Relaxed crystal structures

K2P3 (Fmmm), relaxed in r2SCAN:
{"group": "Fmmm", "cell": {"a": 8.624, "b": 14.291, "c": 9.337}, "sites": [["K", "8f", 0.25, 0.25, 0.25], ["K", "8i", 0, 0, 0.2729], ["P", "8h", 0, 0.1517, 0], ["P", "16o", 0.2161, 0.0754, 0]]}

K3P7 (R3m), relaxed in r2SCAN:
{"group": "R3m", "cell": {"a": 11.368, "c": 8.122}, "sites": [["K", "9b", 0.1917, -0.1917, 0.454], ["P", "3a", 0, 0, 0.5248], ["P", "9b", -0.1006, 0.1006, 0.4073], ["P", "9b", -0.0666, 0.0666, 0.158]]}

K3P7 (P31m), relaxed in r2SCAN:
{"group": "P31m", "cell": {"a": 7.847, "c": 6.061}, "sites": [["K", "3c", 0.6011, 0, 0.758], ["P", "1a", 0, 0, 0.6035], ["P", "3c", 0.2507, 0, 0.4478], ["P", "3c", 0.1711, 0, 0.113]]}

KP5 (Imm2), relaxed in r2SCAN:
{"group": "Imm2", "cell": {"a": 6.539, "b": 7.638, "c": 7.012}, "sites": [["K", "2b", 0, 0.5, 0], ["P", "2a", 0, 0, 0.7766], ["P", "4d", 0, 0.2212, 0.5994], ["P", "4d", 0, 0.1382, 0.3143]]}

KSi (I-43m), relaxed in r2SCAN:
{"group": "I-43m", "cell": {"a": 9.595}, "sites": [["K", "8c", 0.2108, 0.2108, 0.2108], ["Si", "8c", 0.4112, 0.4112, 0.4112]]}

K3P (P63/mmc), relaxed in r2SCAN:
{"group": "P6_3/mmc", "cell": {"a": 5.675, "c": 10.034}, "sites": [["K", "2b", 0, 0, 0.25], ["K", "4f", "1/3", "2/3", 0.5809], ["P", "2c", "1/3", "2/3", 0.25]]}
